Relaxed structures: I4/mmm MoSi2(001) on Fm-3m LiCl(100)

5 cells of MoSi2(001) on 4 of LiCl(100), with [2-10] along [011]; the film is strained by +0.5% and +0.5% in the plane and +0.1% along its normal. The learned potential PET-MAD placed the film on the substrate, for up to three pairs of terminations. DFT then relaxed up to 6 Å on each side of the interface, with the rest of the substrate held and the rest of the film rigid, and the same atoms of each slab alone.

The interface (32 Cl, 32 Li, 15 Mo and 30 Si atoms), relaxed in r2SCAN+rVV10:
109
Lattice="7.1879 0 0 0 7.1879 0 0 0 44.8" pbc="T T F"
Cl 0.003 3.591 6.85
Cl 3.597 3.591 6.85
Cl 0.003 7.185 6.85
Cl 3.597 7.185 6.85
Li 1.8 1.8 7.026
Li 5.394 1.8 7.026
Li 1.8 5.394 7.026
Li 5.394 5.394 7.026
Li 0.009 0.006 9.391
Li 3.603 0.006 9.391
Li 0.009 3.6 9.391
Li 3.603 3.6 9.391
Cl 1.797 1.794 9.457
Cl 5.391 1.794 9.457
Cl 1.797 5.388 9.457
Cl 5.391 5.388 9.457
Cl 0 0 11.975
Cl 3.594 0 11.975
Li 1.797 1.797 11.975
Li 5.391 1.797 11.975
Cl 0 3.594 11.975
Cl 3.594 3.594 11.975
Li 1.797 5.391 11.975
Li 5.391 5.391 11.975
Li 0 0 14.517
Li 3.594 0 14.517
Cl 1.797 1.797 14.517
Cl 5.391 1.797 14.517
Li 0 3.594 14.517
Li 3.594 3.594 14.517
Cl 1.797 5.391 14.517
Cl 5.391 5.391 14.517
Cl 0 0 17.058
Cl 3.594 0 17.058
Li 1.797 1.797 17.058
Li 5.391 1.797 17.058
Cl 0 3.594 17.058
Cl 3.594 3.594 17.058
Li 1.797 5.391 17.058
Li 5.391 5.391 17.058
Li 0 0 19.599
Li 3.594 0 19.599
Cl 1.797 1.797 19.599
Cl 5.391 1.797 19.599
Li 0 3.594 19.599
Li 3.594 3.594 19.599
Cl 1.797 5.391 19.599
Cl 5.391 5.391 19.599
Cl 3.6 0.006 22.129
Cl 7.184 0.006 22.129
Cl 3.6 3.588 22.129
Cl 7.183 3.59 22.129
Li 1.798 1.798 22.169
Li 5.392 1.797 22.156
Li 1.798 5.391 22.18
Li 5.391 5.392 22.169
Li 0.011 3.608 24.606
Li 3.583 3.605 24.608
Li 0.014 7.178 24.608
Li 3.584 7.177 24.609
Cl 1.797 1.798 24.659
Cl 1.799 5.391 24.683
Cl 5.392 5.393 24.659
Cl 5.392 1.799 24.764
Si 2.547 0.345 27.857
Si 5.425 1.782 27.899
Si 1.116 3.218 27.86
Si 3.989 4.66 27.859
Si 6.862 6.091 27.858
Mo 0.389 1.047 29.044
Mo 3.273 2.516 29.044
Mo 6.16 3.934 29.042
Mo 4.691 6.818 29.045
Mo 1.832 5.376 29.093
Si 2.547 0.344 30.343
Si 1.115 3.219 30.344
Si 3.988 4.66 30.343
Si 6.863 6.092 30.343
Si 5.425 1.782 30.358
Si 0.397 1.061 31.645
Si 3.266 2.502 31.645
Si 6.146 3.941 31.645
Si 1.831 5.376 31.644
Si 4.705 6.81 31.645
Mo 2.55 0.344 32.938
Mo 5.425 1.782 32.938
Mo 1.113 3.219 32.938
Mo 3.988 4.657 32.938
Mo 6.863 6.095 32.938
Si 0.393 1.063 34.206
Si 3.268 2.5 34.206
Si 6.143 3.938 34.206
Si 1.83 5.375 34.206
Si 4.705 6.813 34.206
Si 2.55 0.342 35.507
Si 5.425 1.78 35.507
Si 1.112 3.217 35.507
Si 3.988 4.655 35.507
Si 6.863 6.093 35.507
Mo 0.393 1.062 36.764
Mo 3.268 2.499 36.764
Mo 6.143 3.937 36.764
Mo 1.83 5.374 36.764
Mo 4.705 6.812 36.764
Si 2.55 0.341 37.996
Si 5.426 1.779 37.996
Si 1.113 3.216 37.996
Si 3.988 4.654 37.996
Si 6.863 6.092 37.996

The strained slab of I4/mmm MoSi2(001) alone (15 Mo and 30 Si atoms), relaxed in r2SCAN+rVV10:
45
Lattice="7.1879 0 0 0 7.1879 0 0 0 24" pbc="T T F"
Si 2.552 0.346 6.935
Si 5.427 1.783 6.935
Si 1.114 3.221 6.935
Si 3.989 4.659 6.935
Si 6.864 6.096 6.935
Mo 0.395 1.065 8.12
Mo 3.271 2.502 8.12
Mo 6.146 3.94 8.12
Mo 1.833 5.377 8.12
Mo 4.708 6.815 8.12
Si 2.552 0.346 9.412
Si 5.427 1.783 9.412
Si 1.114 3.221 9.412
Si 3.989 4.659 9.412
Si 6.864 6.096 9.412
Si 0.395 1.065 10.71
Si 3.27 2.502 10.71
Si 6.145 3.94 10.71
Si 1.832 5.377 10.71
Si 4.707 6.815 10.71
Mo 2.551 0.346 12.004
Mo 5.426 1.783 12.004
Mo 1.113 3.221 12.004
Mo 3.989 4.659 12.004
Mo 6.864 6.096 12.004
Si 0.394 1.064 13.271
Si 3.269 2.502 13.271
Si 6.144 3.939 13.271
Si 1.831 5.377 13.271
Si 4.706 6.814 13.271
Si 2.551 0.344 14.572
Si 5.426 1.781 14.572
Si 1.113 3.219 14.572
Si 3.988 4.657 14.572
Si 6.864 6.094 14.572
Mo 0.394 1.063 15.829
Mo 3.269 2.501 15.829
Mo 6.144 3.938 15.829
Mo 1.831 5.376 15.829
Mo 4.706 6.813 15.829
Si 2.551 0.343 17.061
Si 5.426 1.78 17.061
Si 1.114 3.218 17.061
Si 3.989 4.655 17.061
Si 6.864 6.093 17.061
